Relaxed surfaces of Ag3InAl2Te6 (I-4)

Miller indices refer to the conventional cell with roughly a = 6.3 Å, c = 36.1 Å. A slab's termination, or an adsorbate's site, needn't be the most stable one. Unless it was free, the lattice is the bulk crystal's, which may come from another functional.

A (103) slab (12 Ag, 8 Al, 4 In and 24 Te atoms), relaxed in r2SCAN+rVV10 with the first 18 atoms held:
48
Lattice="6.3245 0 0 -3.1623 20.4671 0 0 0 24.895" pbc="T T F"
Te 1.535 1.647 10.691
Te 1.442 15.171 10.723
Te 4.67 8.539 10.765
In 3.162 19.945 11.444
In 3.162 6.332 11.46
Al 0 13.138 11.452
Te -1.523 17.798 12.023
Te 4.835 4.226 12.091
Te 1.589 11.173 12.051
Ag 3.162 15.723 12.804
Ag 3.162 2.172 12.853
Ag 0 9.088 12.902
Te -1.442 13.699 13.538
Te 4.79 0.097 13.656
Te 1.654 7.019 13.67
Ag 0 18.419 14.215
Ag 0 4.926 14.294
Ag 3.162 11.672 14.254
Te -0.952 16.523 7.539
Te 5.405 2.95 7.573
Te 2.278 9.807 7.604
Ag 3.309 17.966 8.235
Ag 3.314 4.36 8.275
Ag 0.221 11.259 8.301
Ag 3.562 1.5 8.908
Ag 0.398 8.424 8.992
Ag 3.518 15.148 8.968
Te 1.375 5.768 9.361
Te 1.369 19.334 9.352
Te -1.687 12.603 9.5
Al -0.068 3.62 9.926
Al -0.085 17.183 9.886
Al 3.088 10.5 9.961
Te 1.452 16.201 14.936
Te 1.411 2.646 14.956
Te 4.67 9.523 15.089
Al 0.016 14.099 15.711
Al 0.019 0.517 15.753
Al 3.185 7.415 15.781
Al 0.505 9.932 16.395
In 3.67 16.739 16.448
In 3.641 3.134 16.468
Te 1.637 12.22 16.546
Te -1.423 19.176 16.539
Te 4.854 5.582 16.607
Te 1.601 8.076 17.717
Te -1.469 14.672 17.732
Te 4.864 1.1 17.783

A (100) slab (24 Ag, 16 Al, 8 In and 48 Te atoms), relaxed in r2SCAN+rVV10 with the first 36 atoms held:
96
Lattice="6.3245 0 0 0 36.2712 0 0 0 27.0641" pbc="T T F"
Al 3.162 0 11.951
Ag 0 2.917 11.951
Ag 3.162 5.96 11.951
Al 0 9.068 11.951
In 3.162 12.109 11.951
Ag 0 15.219 11.951
Ag 3.162 18.136 11.951
Al 0 21.077 11.951
In 3.162 24.163 11.951
Ag 0 27.203 11.951
Ag 3.162 30.311 11.951
Al 0 33.33 11.951
Te 1.535 7.601 13.44
Te 4.751 34.808 13.393
Te 1.72 1.463 13.54
Te 4.835 10.535 13.486
Te 1.442 19.599 13.525
Te 4.802 22.529 13.459
Te 1.508 31.877 13.474
Te 4.685 4.394 13.605
Te 1.654 13.742 13.59
Te 1.628 25.737 13.624
Te 4.652 28.67 13.578
Te 4.736 16.672 13.671
Ag 0 0 15.113
Al 3.162 2.941 15.113
In 0 6.027 15.113
Ag 3.162 9.068 15.113
Ag 0 12.176 15.113
Al 3.162 15.194 15.113
Al 0 18.136 15.113
Ag 3.162 21.053 15.113
Ag 0 24.096 15.113
Al 3.162 27.203 15.113
In 0 30.244 15.113
Ag 3.162 33.354 15.113
Te 1.013 14.511 7.004
Te 2.255 18.711 6.98
Te 1.783 25.823 6.982
Te 4.305 28.993 7.135
Te 4.776 16.643 7.237
Te 5 4.671 7.274
In 0.269 27.934 7.925
In 0.618 6.588 8.304
Al 2.937 15.21 8.648
Al 0.326 18.024 8.648
Al 3.226 27.212 8.725
Ag 0.487 12.741 8.98
Ag 0.5 24.519 8.957
Ag 2.756 20.338 9.062
Al 3.919 3.709 9.313
Ag 2.597 8.187 9.299
Ag 1.355 1.561 9.956
Te 4.661 1.339 10.142
Te 1.618 4.398 10.175
Te 4.541 13.75 10.185
Te 4.739 25.68 10.227
Te 1.644 28.672 10.223
Ag 3.206 33.017 10.249
Te 1.48 10.541 10.315
Te 5.094 19.525 10.253
Te 4.972 7.444 10.422
Te 1.631 16.624 10.378
Te 1.585 22.447 10.359
Te 5.325 31.532 10.367
Te 1.45 34.983 10.4
Te 4.515 25.579 16.642
Te 1.578 4.311 16.705
Te 4.162 13.397 16.697
Te 1.713 16.847 16.665
Te 1.683 28.676 16.749
Te 1.531 34.759 16.686
Te 4.393 1.39 16.811
Te 4.748 7.544 16.837
Te 1.518 10.536 16.841
Ag 6.281 14.882 16.815
Te 4.825 19.475 16.922
Te 1.544 22.533 16.889
Te 4.946 31.886 16.879
Ag 1.807 19.697 17.108
Al 5.568 21.844 17.751
Ag 0.565 26.322 17.765
Ag 0.406 2.203 18.002
Ag 2.662 6.384 18.107
Ag 2.676 30.876 18.084
Al 6.261 9.076 18.339
Al 0.225 33.345 18.416
Al 2.837 36.16 18.416
In 2.544 24.724 18.76
In 2.894 9.799 19.139
Te 4.487 22.806 19.79
Te 4.711 34.778 19.827
Te 5.182 10.857 19.929
Te 0.907 0.575 20.084
Te 1.379 7.687 20.082
Te 2.149 32.646 20.06

A (110) slab (18 Ag, 12 Al, 6 In and 36 Te atoms), relaxed in r2SCAN+rVV10 with the first 24 atoms held:
72
Lattice="8.9443 0 0 -4.4721 18.1356 0 0 0 25.7773" pbc="T T F"
Te 6.615 1.463 11.672
Te 2.268 7.601 11.678
Te -2.247 13.742 11.683
Ag 0 0 11.776
Al 4.472 0 11.776
In 0 6.027 11.776
Ag 4.472 5.96 11.776
In 4.472 12.109 11.776
Ag 0 12.176 11.776
Te 2.329 1.463 11.88
Te 6.676 7.601 11.874
Te 2.247 13.742 11.869
Te 0.104 16.672 13.919
Al 2.236 2.941 14.012
Ag 6.708 2.917 14.012
Te 0.093 4.394 14.001
Te 4.379 4.394 14.023
Al -2.236 9.068 14.012
Ag 2.236 9.068 14.012
Te -0.098 10.535 13.98
Te 4.57 10.535 14.044
Ag -2.236 15.219 14.012
Al 2.236 15.194 14.012
Te 4.368 16.672 14.105
Te 2.102 1.493 6.623
Te 6.685 7.676 6.624
Te 2.236 13.825 6.632
Te 6.801 1.621 7.289
Te 2.182 7.752 7.29
Te -2.237 13.893 7.293
Ag 4.269 0.542 7.938
Al 0.159 0.565 7.914
In 4.609 6.528 7.873
In 0.18 12.662 7.898
Ag -0.229 6.512 7.955
Ag 4.284 12.671 7.951
Ag 2.114 2.452 9.209
Ag 6.672 8.609 9.221
Ag 2.208 14.761 9.224
Te 4.431 16.622 9.448
Al 6.624 2.972 9.505
Te 4.367 4.315 9.512
Al 2.178 9.102 9.507
Te 4.428 10.458 9.526
Al -2.283 15.233 9.511
Te -0.073 4.328 9.563
Te -0.063 10.471 9.562
Te -0.034 16.584 9.671
Te 2.189 1.397 16.119
Te 6.808 7.504 16.106
Te 2.304 13.617 16.095
Al 8.875 0.055 16.269
In 4.412 6.073 16.282
In -0.08 12.169 16.269
Te -2.436 13.661 16.344
Te 6.625 1.418 16.372
Te 2.039 7.545 16.367
Ag -0.069 5.489 16.593
Ag 4.386 11.647 16.63
Ag -0.115 17.67 16.577
Ag 2.073 15.719 17.816
Ag 2.103 3.486 17.884
Al 6.863 3.487 17.923
Al 2.346 9.589 17.932
Ag 6.574 9.581 17.864
Al -2.108 15.732 17.862
Te 4.571 16.857 18.495
Te 4.597 4.556 18.615
Te 0.102 10.697 18.63
Te -0.106 4.462 19.13
Te 4.355 10.52 19.12
Te -0.127 16.625 19.119

A (105) slab (18 Ag, 12 Al, 6 In and 36 Te atoms), relaxed in r2SCAN+rVV10 with the first 27 atoms held:
72
Lattice="6.3245 0 0 -3.1623 24.0603 0 0 0 28.3599" pbc="T T F"
Al 0 13.67 11.5
Te 1.589 11.619 11.626
Ag 0 9.393 11.967
Te 1.654 7.203 12.232
Ag 0 5.021 12.351
Te 1.489 2.715 12.499
Al 0 0.601 12.692
Te -1.628 22.577 12.851
Te -1.523 18.069 13.141
In 3.162 20.291 13.078
Ag 3.162 15.868 13.417
Te -1.442 13.729 13.66
Ag 3.162 11.592 13.884
Te 4.736 9.358 14.219
Al 3.162 7.296 14.335
Te 4.67 5.201 14.528
In 3.162 2.893 14.69
Te 4.835 0.698 14.813
Ag 0 22.583 15.076
Ag 0 18.162 15.417
Te 1.628 20.378 15.373
Te 1.523 15.895 15.635
Al 0 13.809 15.817
Te 1.442 11.661 16.032
Al 0 9.514 16.268
Te 1.589 7.463 16.393
Ag 0 5.237 16.734
Te 2.267 11.202 6.997
Te 1.547 6.809 7.627
Te 1.553 2.627 7.74
Te -1.409 22.206 7.791
Ag 0.173 12.373 8.041
Ag 0.523 9.401 8.064
Al 0.412 4.744 8.597
Te -1.147 17.945 8.557
In 0.515 0.255 8.825
Ag -2.596 20.171 9.235
Al 3.084 11.482 9.432
Te -1.676 13.606 9.455
Ag 3.468 16.219 9.624
Te 4.719 9.404 9.75
In 3.198 7.114 9.878
Ag 2.978 2.443 10.14
Te 4.692 4.719 10.111
Ag -0.48 22.151 10.362
Te 4.741 0.326 10.606
Te 1.481 20.15 10.835
Al -0.108 18.019 10.884
Te 1.39 15.864 11.279
Te 1.623 2.984 17.018
Te -1.787 22.705 17.199
Ag 6.06 0.928 17.319
Al 3.18 20.436 17.505
Te -1.637 18.353 17.636
Te -1.527 13.864 17.956
In 3.031 16.076 18.037
Te 4.879 9.745 18.445
Ag 2.757 11.939 18.458
Ag 2.975 7.726 18.823
In 0.417 22.876 18.811
Te 4.543 5.37 18.883
Al 3.124 3.121 19.171
Ag 0.486 18.272 19.332
Te 4.74 1.139 19.72
Ag 0.634 13.904 19.673
Te 1.809 20.697 19.72
Al 0.588 9.8 20.034
Al 0.371 5.428 20.258
Te 1.83 16.238 20.469
Te 1.766 11.761 21.006
Te 1.428 7.601 21.138
Te 1.479 3.347 21.163

A (106) slab (30 Ag, 20 Al, 10 In and 60 Te atoms), relaxed in r2SCAN+rVV10 with the first 24 atoms held:
120
Lattice="6.3245 0 0 0 52.4938 0 0 0 23.4332" pbc="T T F"
Te 1.639 1.946 11.57
Ag 0 52.223 11.645
In 0 4.164 11.709
Te 1.535 6.461 11.69
Al 0 8.551 11.722
Te 1.489 10.674 11.722
Te 1.589 19.621 11.66
Al 0 21.675 11.722
Te 1.442 23.835 11.682
Al 0 25.993 11.663
Te 1.523 28.087 11.671
Ag 0 30.365 11.66
Ag 0 34.798 11.722
Te 1.673 36.988 11.658
In 0 39.185 11.735
Ag 0 47.922 11.722
Te 1.72 50.071 11.692
Ag 0 12.985 11.783
Ag 0 17.373 11.798
Te 1.628 32.575 11.817
Te 1.508 41.499 11.783
Al 0 43.603 11.78
Te 1.654 15.168 11.863
Te 1.574 45.667 11.853
Te 1.774 6.505 6.636
Te 1.721 24.164 6.741
Te 1.804 41.494 6.706
Te 1.444 28.307 6.932
Te 1.56 10.979 6.962
Te 1.547 45.956 7.034
Te 1.942 2.107 7.062
Te 1.955 37.118 7.119
Te 1.595 15.12 7.214
Te 2.02 19.717 7.154
Te 1.593 32.467 7.17
Te 1.73 50.06 7.37
In 0.523 8.529 7.833
Ag 0.58 34.935 7.846
Ag 0.601 4.357 7.876
Ag 0.575 17.596 7.93
Al 0.554 26.046 7.873
Ag 0.586 39.355 7.923
In 0.525 43.501 7.897
Ag 0.554 -0.001 7.961
Al 0.414 13.005 8.019
Ag 0.658 21.945 7.987
Al 0.377 30.383 8.009
Al 0.46 47.982 8.142
Ag 2.739 6.269 9.187
Ag 2.787 23.801 9.247
Al 3.106 2.063 9.312
Ag 2.939 28.007 9.277
Ag 2.712 41.348 9.287
Ag 2.97 10.613 9.36
Al 3.128 19.684 9.433
Al 3.114 37.114 9.374
Ag 2.958 45.666 9.435
Te 4.659 4.193 9.45
Te 4.694 12.88 9.53
In 3.203 15.292 9.512
Te 4.855 25.957 9.47
Te 4.626 30.301 9.471
In 3.182 32.744 9.477
Te 4.736 35.01 9.474
Te 4.646 39.26 9.493
Te 4.641 47.964 9.518
Al 3.218 50.214 9.517
Te 4.629 52.375 9.46
Te 4.746 8.461 9.602
Te 4.734 17.572 9.562
Te 4.751 21.759 9.617
Te 4.755 43.522 9.664
Te 4.815 25.846 13.807
Te 4.511 34.772 13.831
Te 4.543 52.231 13.775
Te 4.818 8.413 13.874
Te 4.891 21.692 13.925
Te 4.711 30.375 13.902
Al 3.198 32.465 13.942
Te 4.76 43.539 13.898
Te 4.643 47.799 13.899
Al 3.201 49.944 13.886
Ag 2.933 2.055 14.038
Te 4.673 12.946 13.983
Al 3.199 15.058 13.99
Te 4.586 17.328 13.969
Te 4.78 4.192 14.055
In 3.063 10.607 14.123
Ag 2.946 19.663 14.088
Ag 2.788 23.853 14.109
In 3.089 28.049 14.087
Ag 2.944 37.11 14.148
Te 4.774 39.243 14.089
Al 3.125 45.613 14.066
Ag 2.791 6.424 14.18
Ag 2.822 41.482 14.25
Al 0.418 17.275 15.321
In 0.441 52.268 15.345
In 0.422 34.755 15.391
Ag 0.552 47.64 15.433
Al 0.608 21.62 15.494
Ag 0.661 25.719 15.506
Ag 0.669 43.336 15.508
Al 0.517 4.212 15.593
Ag 0.643 8.359 15.583
Ag 0.511 12.722 15.613
Ag 0.519 30.139 15.571
Al 0.494 39.215 15.648
Te 1.689 15.205 16.128
Te 1.81 50.018 16.092
Te 1.817 32.521 16.161
Te 2.006 45.57 16.34
Te 1.458 19.347 16.432
Te 1.566 2.01 16.473
Te 1.838 27.991 16.493
Te 1.515 37.004 16.538
Te 1.856 10.604 16.555
Te 1.797 23.484 16.64
Te 1.728 6.092 16.69
Te 1.697 41.103 16.735

A (105) slab (18 Ag, 12 Al, 6 In and 36 Te atoms), relaxed in r2SCAN+rVV10 with the first 27 atoms held:
72
Lattice="6.3245 0 0 -3.1623 24.0603 0 0 0 28.4387" pbc="T T F"
In 3.162 7.049 11.582
Te 4.835 4.854 11.704
Ag 3.162 2.679 11.967
Te 4.79 0.474 12.264
Ag 0 22.318 12.308
Te 1.523 20.051 12.526
Al 0 17.965 12.708
Te 1.442 15.817 12.923
Al 0 13.67 13.159
Te 1.589 11.619 13.284
Ag 0 9.393 13.626
Te 1.654 7.203 13.891
Ag 0 5.021 14.009
Te 1.489 2.715 14.158
Al 0 0.601 14.351
Te -1.628 22.577 14.509
In 3.162 20.291 14.736
Te -1.523 18.069 14.799
Ag 3.162 15.868 15.076
Te -1.442 13.729 15.318
Ag 3.162 11.592 15.543
Te 4.736 9.358 15.878
Al 3.162 7.296 15.993
Te 4.67 5.201 16.187
In 3.162 2.893 16.349
Te 4.835 0.698 16.472
Ag 0 22.583 16.734
Te 5.359 4.52 7.033
Te 4.694 0.069 7.665
Te 1.445 19.911 7.801
Te 1.703 15.756 7.964
Ag 3.672 2.665 8.066
Ag 3.251 5.682 8.069
Te 2.094 11.427 8.713
Al 0.368 22.085 8.651
Al 0.558 17.732 8.93
Al -0.09 4.814 9.446
Te 1.381 6.998 9.386
Ag 0.627 13.635 9.409
Te 1.552 2.729 9.747
Ag 0.349 9.7 9.712
In 0.011 0.455 9.917
Ag 2.96 19.773 10.14
Te -1.702 22.086 10.123
Ag 2.754 15.551 10.49
Te -1.468 17.749 10.536
Al 3.082 11.495 11.063
Te -1.588 13.583 11.068
Te 4.646 9.392 11.432
Te 1.619 20.332 17.062
Te 1.413 16.003 17.225
Ag -0.262 18.258 17.275
Al 0.023 13.758 17.518
Te 1.46 11.627 17.712
Te 1.567 7.406 18.09
Al -0.086 9.49 18.087
Te 1.597 3.183 18.672
Ag -0.409 5.438 18.666
In 3.601 16.215 18.846
Te -1.838 22.741 18.832
Ag 6.14 1.05 18.959
Al 3.143 20.471 19.211
Ag 3.685 11.599 19.264
Ag 3.779 7.367 19.74
Te -1.353 14.018 19.722
Te -1.512 18.521 19.711
Al 3.638 3.273 20.238
Te -1.171 9.638 20.378
In 0.381 22.84 20.429
Te 4.816 5.249 21.177
Te 4.652 1.138 21.303
Te 1.623 20.596 21.294

A (110) slab (30 Ag, 20 Al, 10 In and 60 Te atoms), relaxed in r2SCAN+rVV10 with the first 48 atoms held:
120
Lattice="8.9443 0 0 -4.4721 18.1356 0 0 0 34.7215" pbc="T T F"
Te 0.104 16.672 13.919
Al 2.236 2.941 14.012
Ag 6.708 2.917 14.012
Te 0.093 4.394 14.001
Te 4.379 4.394 14.023
Al -2.236 9.068 14.012
Ag 2.236 9.068 14.012
Te -0.098 10.535 13.98
Te 4.57 10.535 14.044
Ag -2.236 15.219 14.012
Al 2.236 15.194 14.012
Te 4.368 16.672 14.105
Te 2.143 1.463 16.144
Al 0 0 16.248
Ag 4.472 0 16.248
Ag 0 5.96 16.248
In 4.472 6.027 16.248
Te 6.74 7.601 16.15
In 0 12.109 16.248
Ag 4.472 12.176 16.248
Te 2.225 13.742 16.155
Te 2.204 7.601 16.346
Te -2.225 13.742 16.341
Te 6.801 1.463 16.352
Te 4.576 16.672 18.391
Ag 2.236 2.917 18.484
Al 6.708 2.941 18.484
Te -0.093 4.394 18.495
Te 4.565 4.394 18.473
Ag -2.236 9.068 18.484
Al 2.236 9.068 18.484
Te 0.098 10.535 18.516
Te 4.374 10.535 18.452
Al -2.236 15.194 18.484
Ag 2.236 15.219 18.484
Te -0.104 16.672 18.577
Te 6.615 1.463 20.616
Te 2.268 7.601 20.622
Te -2.247 13.742 20.627
Ag 0 0 20.72
Al 4.472 0 20.72
In 0 6.027 20.72
Ag 4.472 5.96 20.72
In 4.472 12.109 20.72
Ag 0 12.176 20.72
Te 2.329 1.463 20.824
Te 6.676 7.601 20.818
Te 2.247 13.742 20.813
Te 2.119 1.468 6.539
Te 6.701 7.686 6.541
Te 2.25 13.842 6.563
Te 6.817 1.63 7.228
Te 2.194 7.776 7.226
Te -2.223 13.931 7.246
In 4.623 6.553 7.801
In 0.193 12.695 7.844
Ag 4.285 0.55 7.879
Al 0.176 0.579 7.858
Ag -0.217 6.534 7.889
Ag 4.299 12.704 7.893
Ag 2.116 2.481 9.101
Ag 6.686 8.632 9.134
Ag 2.234 14.802 9.145
Al 6.64 2.993 9.436
Te 4.375 4.327 9.426
Al 2.197 9.128 9.442
Te 4.449 16.654 9.42
Te -0.056 4.348 9.492
Te -0.05 10.488 9.491
Te 4.451 10.478 9.45
Al -2.265 15.263 9.468
Te -0.009 16.604 9.623
Te 6.621 1.522 11.624
Te 2.292 7.652 11.624
Te -2.222 13.782 11.643
Ag 4.475 5.916 11.703
In 0.046 6.013 11.735
Ag 0.014 12.142 11.719
In 4.515 12.088 11.729
Al 0.027 18.131 11.745
Ag 0.003 0.008 11.764
Te 2.343 1.503 11.782
Te 6.692 7.61 11.784
Te 2.269 13.755 11.785
Al 2.278 2.942 22.986
Ag 6.728 2.907 22.992
Te 4.406 4.45 23.021
Al -2.2 9.048 22.996
Ag 2.246 9.026 23.017
Te -0.075 10.57 22.972
Ag -2.226 15.182 23.013
Al 2.272 15.178 22.992
Te 0.12 16.69 22.956
Te 0.118 4.429 23.054
Te 4.588 10.542 23.079
Te 4.388 16.717 23.092
Te 2.22 1.419 25.113
Te 6.84 7.519 25.118
Te 2.336 13.63 25.096
Al 8.903 0.082 25.264
In 4.44 6.096 25.3
In -0.052 12.19 25.268
Te 6.649 1.441 25.367
Te 2.063 7.56 25.39
Te -2.414 13.672 25.354
Ag -0.048 5.519 25.647
Ag -0.092 17.706 25.61
Ag 4.407 11.662 25.658
Ag 2.101 15.735 26.811
Ag 2.123 3.499 26.886
Al 6.889 3.501 26.932
Ag -2.347 9.601 26.866
Al 2.375 9.615 26.942
Al -2.079 15.755 26.86
Te 4.598 16.88 27.487
Te 4.62 4.567 27.624
Te 0.128 10.721 27.63
Te 4.384 10.529 28.145
Te -0.096 16.621 28.134
Te -0.081 4.447 28.164
